Relaxed structures from a DFT study of interstitial O in amorphous In-Ga-Zn oxide (In:Ga:Zn = 5:1:3)

They can include metastable forms and reference structures, such as a clean host or a free molecule. Learned potentials proposed many of the starting structures, and made any amorphous part.

A periodic cell (Ga8In40O97Zn24), relaxed in r2SCAN:
169
Lattice="12.8931 0 0 0 12.8931 0 0 0 12.8931" pbc="T T T"
O 3.897 4.042 0.076
In 9.789 8.415 0.087
In 5.686 10.237 0.203
O 11.484 1.39 0.37
In 6.365 6.804 0.403
O 1.453 2.598 0.46
Zn 2.736 5.581 0.532
O 8.791 12.52 0.619
Zn 0.251 4.126 0.697
O 4.759 12.011 0.682
O 4.238 6.897 0.762
O 1.972 12.284 0.771
O 6.049 1.927 1.077
O 0.122 9.195 1.117
O 8.246 7.243 1.158
Zn 7.948 1.323 1.28
O 9.343 2.749 1.308
O 6.983 4.792 1.271
In 3.325 2.349 1.353
In 9.164 4.931 1.402
O 1.028 5.756 1.41
O 7.193 10.139 1.633
Zn 0.875 7.597 1.82
O 4.516 9.612 1.904
O 10.561 6.373 2.017
O 9.953 9.371 2.048
In 8.841 11.247 2.272
In 11.121 1.814 2.412
O 12.189 3.751 2.437
Ga 4.172 7.843 2.404
In 3.627 11.829 2.36
Zn 11.812 9.536 2.58
O 3.776 0.973 2.845
O 2.605 3.653 2.843
O 2.437 7.866 2.957
Zn 5.575 1.602 3.092
O 5.431 6.636 3.096
In 9.091 7.557 3.146
O 7.32 0.799 3.182
O 0.129 1.157 3.246
O 10.02 12.856 3.185
In 6.655 4.965 3.339
In 12.037 5.729 3.314
O 8.678 5.32 3.547
O 12.499 7.812 3.459
In 6.194 9.829 3.468
In 0.86 3.105 3.737
O 5.406 3.415 3.875
O 2.297 11.231 3.884
O 5.207 11.629 4.027
Ga 8.674 1.461 4.215
O 10.2 2.476 4.169
Zn 3.676 4.34 4.181
O 11.962 10.742 4.16
O 7.333 8.173 4.331
Zn 2.733 9.395 4.314
O 8.133 10.879 4.267
O 4.574 8.743 4.368
In 0.506 12.399 4.447
O 0.888 5.295 4.545
Zn 2.017 6.82 4.561
Ga 5.37 7.155 4.992
O 10.1 8.209 4.993
In 10.245 11.919 5.094
Zn 6.791 12.411 5.052
In 9.446 4.162 5.23
O 11.202 5.26 5.242
O 3.725 6.067 5.217
O 7.766 2.884 5.261
In 12.213 8.723 5.323
O 6.454 5.563 5.456
O 1.48 8.479 5.522
In 3.712 12.122 5.476
O 8.58 0.317 5.682
In 8.398 9.318 5.789
O 1.93 0.23 5.87
O 0.74 2.953 5.855
O 11.898 0.039 6.009
O 5.09 0.717 6.001
In 5.867 3.498 6.029
O 3.674 3.527 6.07
Zn 2.444 2.041 6.442
Zn 10.173 6.785 6.408
In 0.138 5.215 6.552
O 3.536 10.343 6.645
In 12.006 2.063 6.734
O 6.561 10.144 6.668
O 5.477 7.737 6.829
O 9.55 10.822 6.788
Ga 3.567 5.228 6.905
O 12.533 10.097 6.896
O 6.607 11.588 6.939
Zn 8.305 1.748 7.002
O 10.057 2.703 7.006
O 8.991 5.331 7.008
O 12.038 7.144 7
In 7.129 6.401 7.321
Ga 4.973 9.421 7.344
In 1.64 9.533 7.297
O 8.622 8.005 7.449
O 1.977 5.727 7.593
O 6.46 2.387 7.693
Zn 12.684 12.033 7.657
Ga 5.075 1.086 7.809
O 5.202 5.043 7.771
Zn 10.88 10.117 7.96
Zn 8.235 11.844 8.046
O 12.218 4.025 8.111
O 3.288 1.51 8.167
O 12.747 1.112 8.491
In 10.016 4.117 8.575
O 1.425 11.314 8.581
O 8.685 0.763 8.696
Zn 11.64 7.264 8.891
O 2.238 8.428 8.91
O 11.334 11.653 9.144
In 1.968 0.333 9.222
O 4.926 9.764 9.196
O 5.871 0.388 9.293
In 10.697 0.711 9.409
O 6.936 6.869 9.374
O 10.782 8.909 9.417
O 8.068 4.04 9.489
In 8.681 8.655 9.473
O 8.089 10.646 9.595
In 2.105 6.357 9.677
In 7.118 2.112 9.777
In 5.422 5.162 9.832
O 10.35 5.859 9.773
Zn 5.445 11.536 9.899
In 0.133 3.297 9.974
O 10.842 2.705 10.133
O 2.061 4.233 10.077
O 0.037 6.592 10.122
Zn 5.543 8.13 10.068
In 2.515 10.077 10.097
O 4.121 6.725 10.266
O 3.375 12.008 10.34
O 5.242 3.211 10.547
Zn 11.585 10.449 10.717
O 1.328 1.6 10.776
In 8.371 5.739 10.752
O 0.433 9.53 11.062
In 3.16 2.922 11.202
O 9.826 0.371 11.252
O 8.644 7.759 11.334
Ga 11.284 5.629 11.425
In 8.477 11.65 11.429
Ga 0.266 7.758 11.596
O 6.411 11.773 11.649
O 6.493 5.444 11.679
O 7.678 2.223 11.808
O 12.396 4.234 11.8
O 1.934 7.038 11.94
O 5.706 8.473 12.007
In 9.858 2.489 12.071
Zn 3.64 7.983 12.107
O 3.041 9.889 12.129
O 10.086 10.381 12.075
O 9.683 4.78 12.212
O 12.541 11.95 12.156
Zn 3.351 12.346 12.219
O 3.906 1.346 12.327
O 11.497 7.278 12.284
Zn 5.757 0.527 12.633
In 6.087 3.562 12.633
In 0.586 0.867 12.726
Zn 10.75 12.424 12.817
In 1.08 10.541 12.882

A periodic cell (Ga8In40O97Zn24), relaxed in HSE06:
169
Lattice="12.8931 0 0 0 12.8931 0 0 0 12.8931" pbc="T T T"
In 1.039 10.555 0.019
O 3.908 4.017 0.081
In 9.766 8.418 0.057
In 5.727 10.234 0.222
In 6.387 6.81 0.337
O 11.483 1.413 0.375
O 1.431 2.595 0.457
Zn 2.769 5.59 0.491
O 8.8 12.507 0.627
Zn 0.247 4.137 0.713
O 4.736 11.971 0.669
O 4.279 6.894 0.755
O 1.945 12.295 0.766
O 6.091 1.918 1.045
O 8.24 7.262 1.132
O 0.144 9.183 1.142
Zn 7.976 1.314 1.292
In 3.282 2.358 1.346
O 9.348 2.764 1.283
O 6.97 4.817 1.27
In 9.144 4.928 1.403
O 1.075 5.75 1.378
O 7.205 10.16 1.649
Zn 0.884 7.572 1.839
O 4.561 9.572 1.903
O 10.542 6.348 2.04
O 9.961 9.364 2.026
In 8.86 11.239 2.277
In 11.119 1.823 2.413
Ga 4.187 7.823 2.401
In 3.642 11.855 2.362
O 12.19 3.765 2.461
Zn 11.814 9.513 2.591
O 3.81 0.99 2.792
O 2.591 3.611 2.885
O 2.457 7.851 2.961
Zn 5.592 1.654 3.059
In 9.098 7.569 3.122
O 7.323 0.824 3.193
O 5.372 6.609 3.162
O 10.042 12.846 3.171
O 0.109 1.169 3.264
In 6.648 5.006 3.342
In 11.998 5.721 3.356
O 8.66 5.319 3.547
O 12.506 7.787 3.478
In 6.198 9.817 3.471
In 0.838 3.11 3.759
O 5.436 3.441 3.893
O 2.308 11.234 3.851
O 5.201 11.616 4.009
O 10.159 2.507 4.126
Ga 8.658 1.486 4.234
Zn 3.685 4.315 4.196
O 11.98 10.74 4.162
O 7.389 8.201 4.277
Zn 2.738 9.393 4.281
O 8.149 10.896 4.259
O 4.584 8.749 4.391
In 0.508 12.4 4.431
O 0.858 5.295 4.57
Zn 1.989 6.821 4.567
Ga 5.28 7.129 5.037
O 10.124 8.208 4.986
Zn 6.8 12.408 5.037
In 10.254 11.938 5.082
In 9.433 4.17 5.235
O 7.769 2.894 5.302
O 11.189 5.242 5.262
O 3.677 6.044 5.255
In 12.227 8.726 5.33
O 6.441 5.581 5.475
O 1.489 8.501 5.519
In 3.719 12.097 5.471
O 8.599 0.328 5.678
O 1.944 0.213 5.824
In 8.421 9.323 5.761
O 0.735 2.941 5.866
O 11.907 0.041 5.993
O 5.081 0.668 6.019
O 3.689 3.501 6.078
In 5.88 3.531 6.054
Zn 2.451 2.013 6.43
Zn 10.178 6.786 6.397
In 0.13 5.207 6.574
O 6.581 10.155 6.626
O 3.552 10.349 6.656
In 12.022 2.047 6.755
O 5.473 7.741 6.838
O 9.576 10.815 6.755
Ga 3.541 5.184 6.929
O 12.558 10.081 6.902
O 6.654 11.561 6.913
Zn 8.323 1.755 7.009
O 10.087 2.713 6.996
O 8.993 5.342 7.01
O 12.042 7.129 6.999
In 7.139 6.428 7.309
Ga 5.006 9.439 7.335
In 1.668 9.543 7.293
O 8.607 8.029 7.442
O 1.964 5.697 7.627
O 6.446 2.378 7.692
Zn 12.672 12.026 7.657
Ga 5.069 1.077 7.809
O 5.181 5.027 7.775
Zn 10.893 10.114 7.945
Zn 8.267 11.835 8.035
O 12.236 4.015 8.136
O 3.277 1.484 8.165
O 12.731 1.077 8.487
In 10.038 4.108 8.57
O 1.419 11.325 8.579
O 8.7 0.766 8.69
Zn 11.651 7.255 8.895
O 2.228 8.456 8.924
O 11.315 11.652 9.143
In 1.96 0.335 9.229
O 4.991 9.766 9.172
O 5.864 0.392 9.299
In 10.698 0.707 9.425
O 6.926 6.835 9.357
O 10.777 8.899 9.396
O 8.106 4.015 9.471
In 8.691 8.666 9.463
O 8.133 10.651 9.594
In 2.11 6.37 9.691
In 7.117 2.114 9.763
In 5.414 5.162 9.822
O 10.363 5.841 9.774
Zn 5.42 11.54 9.913
In 0.138 3.332 10.013
O 10.861 2.694 10.144
O 2.063 4.244 10.128
O 0.055 6.61 10.129
Zn 5.527 8.122 10.05
In 2.416 10.093 10.125
O 4.12 6.713 10.254
O 3.344 11.991 10.339
O 5.241 3.222 10.548
In 8.371 5.722 10.712
Zn 11.546 10.441 10.71
O 1.316 1.606 10.769
O 0.396 9.542 11.087
In 3.176 2.915 11.202
O 9.811 0.376 11.253
O 8.64 7.739 11.298
Ga 11.256 5.638 11.445
In 8.476 11.655 11.424
Ga 0.264 7.761 11.603
O 6.507 5.428 11.659
O 6.42 11.763 11.66
O 7.691 2.258 11.772
O 12.38 4.261 11.812
O 1.947 7.073 11.93
O 5.698 8.493 11.998
In 9.846 2.506 12.057
Zn 3.637 8.032 12.143
O 2.975 9.91 12.134
O 10.051 10.362 12.059
O 9.662 4.798 12.213
O 12.518 11.96 12.185
Zn 3.326 12.325 12.223
O 3.883 1.335 12.329
O 11.487 7.289 12.285
Zn 5.724 0.512 12.643
In 6.105 3.56 12.627
In 0.572 0.874 12.718
Zn 10.735 12.458 12.828

A periodic cell (Ga8In40O97Zn24, charge -1, net moment 1 μB), relaxed in r2SCAN:
169
Lattice="12.8931 0 0 0 12.8931 0 0 0 12.8931" pbc="T T T"
O 3.854 4.08 0.018
In 9.784 8.403 0.092
In 5.66 10.237 0.146
In 1.07 10.498 0.061
O 11.466 1.361 0.365
O 1.468 2.531 0.519
Zn 2.669 5.602 0.512
In 6.374 6.796 0.464
O 8.776 12.514 0.599
Zn 0.235 4.033 0.74
O 4.766 12.034 0.655
O 1.988 12.256 0.748
O 4.22 6.87 0.759
O 5.93 1.98 1.075
Zn 7.905 1.335 1.241
O 8.306 7.152 1.185
O 0.101 9.141 1.168
In 3.408 2.394 1.302
O 9.336 2.722 1.287
O 6.977 4.752 1.264
In 9.17 4.903 1.411
O 0.957 5.709 1.429
O 7.206 10.093 1.54
O 4.514 9.599 1.842
Zn 0.849 7.55 1.904
O 10.628 6.22 2.122
O 9.942 9.307 2.053
In 8.834 11.204 2.233
In 3.651 11.794 2.336
In 11.064 1.734 2.429
Ga 4.169 7.835 2.395
O 12.306 3.556 2.53
Zn 11.785 9.433 2.642
O 3.804 0.973 2.79
O 2.614 3.617 2.843
O 5.51 6.66 3.017
O 2.442 7.827 2.967
O 7.304 0.849 3.073
O 0.02 0.864 3.135
Zn 5.58 1.629 3.132
In 9.152 7.476 3.19
O 9.947 12.791 3.194
In 6.625 4.932 3.324
In 12.182 5.561 3.351
In 6.2 9.843 3.378
O 12.485 7.726 3.535
O 8.645 5.253 3.56
In 1.019 2.634 3.678
O 2.278 11.173 3.755
O 5.358 3.427 3.93
O 5.15 11.598 3.997
Ga 8.579 1.364 4.241
O 10.118 2.374 4.188
Zn 3.587 4.388 4.219
O 11.872 10.634 4.204
O 8.094 10.817 4.215
O 7.321 8.165 4.313
O 4.598 8.736 4.278
Zn 2.765 9.394 4.297
In 0.451 12.212 4.461
O 1.007 5.318 4.636
Zn 2.04 6.893 4.669
O 2.426 1.031 4.752
Ga 5.508 7.234 4.945
O 10.055 8.173 5.029
In 10.18 11.859 5.089
In 9.431 4.097 5.221
O 11.219 5.146 5.245
O 3.814 6.152 5.22
O 7.727 2.833 5.31
Zn 6.661 12.143 5.273
O 6.5 5.6 5.448
In 12.223 8.662 5.399
In 3.517 12.124 5.454
O 1.516 8.568 5.55
O 8.403 0.201 5.697
O 0.691 2.879 5.803
In 8.297 9.313 5.834
O 11.776 0.055 5.968
O 3.711 3.627 6.13
In 5.887 3.607 6.07
O 5.158 0.323 6.157
O 1.499 11.951 6.272
Zn 2.448 2.17 6.388
Zn 10.173 6.733 6.387
In 0.147 5.163 6.546
O 3.72 10.356 6.644
In 11.95 2.038 6.718
O 5.754 7.962 6.728
O 6.779 10.691 6.776
O 9.551 10.778 6.781
Ga 3.598 5.346 6.904
Zn 8.221 1.679 7.002
O 8.982 5.298 7.001
O 12.016 7.057 7.013
O 12.484 9.986 6.985
O 9.989 2.622 7.055
In 1.731 9.796 7.243
In 7.162 6.442 7.332
Ga 5.288 9.669 7.296
O 8.661 8.013 7.489
O 1.986 5.738 7.595
Zn 12.694 11.991 7.55
O 6.337 2.373 7.687
Ga 4.997 1.04 7.819
O 5.237 5.177 7.774
O 3.161 1.357 8.001
Zn 10.851 10.097 7.997
Zn 8.125 11.683 7.976
O 12.195 3.987 8.092
O 12.72 1.116 8.482
In 9.993 4.096 8.569
O 8.563 0.643 8.664
Zn 11.661 7.269 8.894
O 2.182 8.468 8.85
O 1.256 11.241 8.851
O 11.313 11.652 9.133
In 1.877 0.274 9.235
O 5.097 9.783 9.162
O 5.786 0.388 9.319
In 10.615 0.678 9.337
O 6.952 6.855 9.394
O 8.043 3.995 9.502
In 8.706 8.625 9.518
O 10.797 8.887 9.475
In 2.074 6.403 9.643
O 8.125 10.61 9.614
In 7.062 2.087 9.764
In 5.409 5.206 9.845
O 10.336 5.826 9.782
Zn 5.363 11.537 9.947
In 0.099 3.24 9.953
O 2.016 4.234 10.042
O 10.799 2.669 10.106
Zn 5.563 8.156 10.056
O 0.012 6.562 10.159
In 2.396 10.013 10.166
O 4.097 6.768 10.256
O 3.359 11.961 10.337
O 5.209 3.241 10.508
Zn 11.61 10.46 10.709
O 1.317 1.583 10.787
In 8.364 5.709 10.766
O 9.812 0.366 11.226
In 3.123 2.939 11.171
O 0.396 9.466 11.162
Ga 11.28 5.571 11.429
O 8.638 7.724 11.368
In 8.473 11.64 11.42
O 6.41 11.783 11.636
O 6.479 5.457 11.694
Ga 0.235 7.695 11.667
O 7.605 2.157 11.821
O 12.38 4.162 11.818
O 1.921 6.993 11.961
O 5.723 8.439 12.012
In 9.852 2.45 12.06
Zn 3.654 7.938 12.09
O 10.085 10.373 12.087
O 9.666 4.728 12.207
O 3.034 9.838 12.156
O 12.543 11.909 12.181
Zn 3.339 12.362 12.198
O 3.906 1.359 12.266
O 11.469 7.201 12.336
Zn 5.76 0.555 12.599
In 6.062 3.576 12.604
In 0.577 0.827 12.756
Zn 10.741 12.399 12.796

A periodic cell (Ga8In40O97Zn24, charge -1, net moment 1 μB), relaxed in HSE06:
169
Lattice="12.8931 0 0 0 12.8931 0 0 0 12.8931" pbc="T T T"
O 3.872 4.026 0.046
In 9.762 8.397 0.08
In 1.012 10.528 0.079
In 5.704 10.208 0.178
O 11.472 1.384 0.38
In 6.368 6.782 0.381
O 1.41 2.574 0.474
Zn 2.707 5.591 0.46
O 4.708 11.943 0.64
O 8.809 12.497 0.61
Zn 0.2 4.088 0.724
O 4.248 6.847 0.754
O 1.927 12.29 0.751
O 6.073 1.924 0.987
Zn 7.978 1.329 1.234
O 8.245 7.203 1.164
O 0.115 9.159 1.202
In 3.285 2.391 1.319
O 9.367 2.76 1.265
O 6.966 4.773 1.256
In 9.146 4.919 1.397
O 1.005 5.727 1.357
O 7.213 10.129 1.575
O 4.574 9.515 1.842
Zn 0.848 7.541 1.894
O 9.934 9.324 2.041
O 10.558 6.294 2.091
In 8.832 11.221 2.261
In 11.073 1.774 2.43
Ga 4.181 7.79 2.403
In 3.646 11.883 2.356
O 12.212 3.681 2.509
Zn 11.773 9.462 2.648
O 3.859 1.014 2.7
O 2.577 3.593 2.91
Zn 5.62 1.652 3.025
O 2.448 7.789 2.959
O 7.341 0.851 3.069
O 5.436 6.601 3.102
O 0.036 1.053 3.247
In 9.097 7.528 3.162
O 9.995 12.781 3.19
In 6.639 4.955 3.324
In 12.047 5.651 3.377
In 6.179 9.823 3.386
O 8.647 5.26 3.549
O 12.484 7.745 3.535
O 2.286 11.179 3.735
In 0.868 2.926 3.763
O 5.415 3.423 3.917
O 5.149 11.589 3.992
O 10.093 2.403 4.156
Zn 3.666 4.343 4.209
Zn 2.724 9.373 4.228
O 11.928 10.68 4.204
O 8.073 10.821 4.216
Ga 8.579 1.379 4.252
O 7.324 8.171 4.297
O 4.578 8.731 4.304
In 0.5 12.308 4.452
O 0.907 5.299 4.6
Zn 2.018 6.845 4.647
O 2.338 0.807 5.022
Ga 5.439 7.206 4.979
O 10.065 8.189 5.002
In 10.234 11.889 5.086
In 9.413 4.103 5.224
O 3.767 6.106 5.246
O 7.736 2.829 5.336
O 11.184 5.158 5.257
Zn 6.699 12.124 5.275
In 12.235 8.691 5.389
O 6.487 5.588 5.463
O 1.519 8.543 5.538
In 3.593 12.026 5.479
O 8.444 0.203 5.69
In 8.319 9.322 5.808
O 0.686 2.94 5.88
O 11.814 0.075 5.973
O 3.725 3.569 6.117
In 5.902 3.595 6.08
O 5.189 0.232 6.233
O 1.52 11.949 6.276
Zn 10.169 6.751 6.366
Zn 2.442 2.14 6.453
In 0.127 5.167 6.563
O 5.735 7.93 6.736
O 3.725 10.314 6.693
O 9.588 10.778 6.741
In 11.967 2.034 6.761
O 6.808 10.654 6.767
Ga 3.579 5.277 6.912
Zn 8.254 1.676 7.003
O 10.018 2.649 7.031
O 8.986 5.313 6.99
O 12.019 7.063 6.995
O 12.527 9.978 6.984
In 7.17 6.442 7.319
Ga 5.32 9.646 7.307
In 1.755 9.723 7.256
O 8.64 8.03 7.475
O 1.975 5.693 7.609
Zn 12.71 11.986 7.557
O 6.343 2.35 7.687
O 5.222 5.126 7.763
Ga 5.016 1.016 7.857
Zn 10.874 10.099 7.977
Zn 8.163 11.668 7.965
O 3.194 1.371 8.083
O 12.197 3.997 8.124
O 12.724 1.09 8.487
O 8.603 0.642 8.65
In 10.003 4.096 8.557
O 1.285 11.241 8.817
Zn 11.661 7.257 8.884
O 2.186 8.464 8.889
O 11.32 11.645 9.127
O 5.173 9.772 9.159
In 1.898 0.261 9.251
O 5.821 0.383 9.358
In 10.629 0.661 9.363
O 8.052 4.008 9.444
O 6.944 6.826 9.37
O 10.783 8.876 9.438
In 8.702 8.633 9.504
O 8.167 10.619 9.612
In 2.087 6.383 9.656
In 7.097 2.089 9.75
In 5.422 5.166 9.819
O 10.336 5.821 9.767
In 0.105 3.261 9.977
Zn 5.521 8.112 10.035
Zn 5.366 11.525 9.973
O 10.811 2.655 10.099
O 2.02 4.22 10.09
O 0.024 6.569 10.146
O 4.107 6.705 10.219
In 2.318 10.018 10.192
O 3.349 11.929 10.343
O 5.217 3.222 10.52
In 8.361 5.699 10.725
Zn 11.556 10.442 10.707
O 1.306 1.574 10.775
O 9.808 0.36 11.23
In 3.145 2.915 11.181
O 0.354 9.481 11.171
O 8.634 7.709 11.338
Ga 11.254 5.599 11.421
In 8.479 11.638 11.422
Ga 0.24 7.7 11.641
O 7.705 2.264 11.745
O 6.49 5.426 11.664
O 6.425 11.753 11.671
O 12.337 4.182 11.801
O 1.942 7.027 11.912
In 9.867 2.487 12.041
O 5.681 8.443 11.996
O 10.051 10.339 12.069
O 9.652 4.774 12.202
Zn 3.634 8 12.154
O 2.942 9.863 12.173
O 12.512 11.928 12.186
Zn 3.292 12.323 12.209
O 3.861 1.331 12.293
O 11.47 7.225 12.317
Zn 5.692 0.492 12.637
In 6.095 3.551 12.591
In 0.558 0.848 12.729
Zn 10.731 12.432 12.811

A periodic cell (Ga8In40O97Zn24, charge -2), relaxed in r2SCAN:
169
Lattice="12.8931 0 0 0 12.8931 0 0 0 12.8931" pbc="T T T"
O 3.876 4.078 0.024
In 9.787 8.408 0.094
In 5.678 10.216 0.138
In 1.065 10.505 0.076
O 11.473 1.38 0.351
O 1.489 2.568 0.431
Zn 2.675 5.596 0.515
In 6.371 6.784 0.474
O 4.752 11.987 0.616
O 8.806 12.514 0.6
O 1.983 12.273 0.729
Zn 0.241 4.035 0.756
O 4.216 6.868 0.764
O 6.038 1.953 1.011
Zn 7.949 1.33 1.239
O 8.312 7.152 1.189
O 0.096 9.153 1.185
In 3.388 2.404 1.293
O 9.362 2.734 1.291
O 6.981 4.747 1.257
In 9.174 4.908 1.41
O 0.958 5.729 1.417
O 7.224 10.101 1.532
O 4.553 9.586 1.843
Zn 0.849 7.565 1.931
O 10.643 6.206 2.132
O 9.955 9.311 2.056
In 8.845 11.207 2.239
In 3.678 11.839 2.339
In 11.081 1.753 2.427
Ga 4.174 7.84 2.401
O 12.354 3.538 2.551
O 3.861 0.987 2.677
Zn 11.794 9.463 2.669
O 2.575 3.609 2.842
O 5.525 6.662 3.003
O 2.449 7.859 2.972
O 0.003 0.825 3.069
O 7.319 0.847 3.067
Zn 5.596 1.625 3.075
In 9.171 7.474 3.192
O 9.942 12.801 3.207
In 6.623 4.925 3.317
In 12.211 5.548 3.353
In 6.207 9.854 3.376
O 12.472 7.737 3.538
O 8.641 5.253 3.553
In 1.063 2.528 3.734
O 2.303 11.195 3.749
O 5.349 3.423 3.909
O 5.156 11.607 4.004
Ga 8.594 1.347 4.237
O 10.125 2.372 4.193
Zn 3.56 4.366 4.216
O 11.893 10.653 4.234
O 8.102 10.811 4.21
O 7.329 8.162 4.308
O 4.613 8.729 4.279
Zn 2.8 9.433 4.338
In 0.5 12.273 4.509
O 1.019 5.374 4.639
Zn 2.073 6.92 4.675
O 2.151 0.985 4.914
Ga 5.526 7.229 4.939
O 10.057 8.183 5.029
In 10.204 11.856 5.09
In 9.43 4.097 5.212
O 11.208 5.16 5.231
O 3.83 6.137 5.213
O 7.724 2.831 5.3
Zn 6.629 12.159 5.278
O 6.506 5.591 5.442
In 12.241 8.665 5.409
In 3.44 12.19 5.464
O 1.531 8.573 5.555
O 8.391 0.195 5.698
O 0.622 3.003 5.835
In 8.3 9.318 5.828
O 11.786 0.064 5.988
In 5.872 3.592 6.048
O 3.689 3.602 6.126
O 5.112 0.338 6.167
O 1.461 11.746 6.325
Zn 2.376 2.164 6.429
Zn 10.19 6.728 6.365
In 0.149 5.149 6.538
O 3.736 10.361 6.615
In 11.943 2.048 6.73
O 5.768 7.963 6.721
O 6.784 10.702 6.766
O 9.549 10.787 6.776
Ga 3.595 5.328 6.894
Zn 8.216 1.684 6.989
O 8.988 5.308 6.986
O 12.022 7.038 7.017
O 12.452 9.91 7.05
O 9.98 2.634 7.053
In 7.17 6.438 7.326
Ga 5.293 9.677 7.276
In 1.737 9.784 7.259
O 8.662 8.021 7.487
O 1.993 5.732 7.6
Zn 12.682 11.935 7.556
O 6.326 2.371 7.676
Ga 4.971 1.051 7.833
O 5.238 5.169 7.76
Zn 10.809 10.077 8.013
Zn 8.123 11.694 7.964
O 3.143 1.381 8.057
O 12.175 4.016 8.124
O 12.709 1.129 8.494
In 9.988 4.114 8.564
O 8.567 0.652 8.654
Zn 11.663 7.277 8.888
O 2.197 8.463 8.865
O 1.211 11.229 8.922
O 5.122 9.781 9.147
O 11.295 11.647 9.127
In 1.86 0.255 9.247
O 5.797 0.387 9.311
In 10.617 0.682 9.332
O 6.953 6.865 9.387
O 8.012 4.04 9.455
In 8.687 8.62 9.52
O 10.781 8.876 9.5
In 2.073 6.391 9.646
O 8.136 10.614 9.6
In 7.075 2.098 9.741
In 5.425 5.194 9.829
O 10.326 5.839 9.787
Zn 5.374 11.535 9.941
In 0.089 3.235 9.958
Zn 5.544 8.147 10.041
O 10.782 2.677 10.098
O 2.006 4.227 10.053
O 0.007 6.564 10.163
O 4.102 6.747 10.247
In 2.383 10.005 10.186
O 3.375 11.942 10.329
O 5.211 3.235 10.5
Zn 11.614 10.46 10.707
O 1.306 1.569 10.786
In 8.361 5.715 10.767
O 9.826 0.359 11.221
In 3.114 2.932 11.18
O 0.388 9.459 11.181
Ga 11.279 5.579 11.426
O 8.625 7.73 11.379
In 8.49 11.638 11.409
O 6.432 11.778 11.629
O 6.477 5.46 11.69
Ga 0.238 7.687 11.675
O 7.68 2.225 11.757
O 12.364 4.16 11.827
O 1.927 6.98 11.946
O 5.717 8.422 12.003
In 9.87 2.467 12.053
Zn 3.654 7.931 12.093
O 10.087 10.366 12.084
O 9.664 4.746 12.207
O 3.019 9.822 12.171
O 12.537 11.909 12.184
Zn 3.33 12.367 12.183
O 3.923 1.355 12.251
O 11.47 7.202 12.345
Zn 5.753 0.52 12.61
In 6.089 3.564 12.577
In 0.576 0.834 12.76
Zn 10.748 12.411 12.798
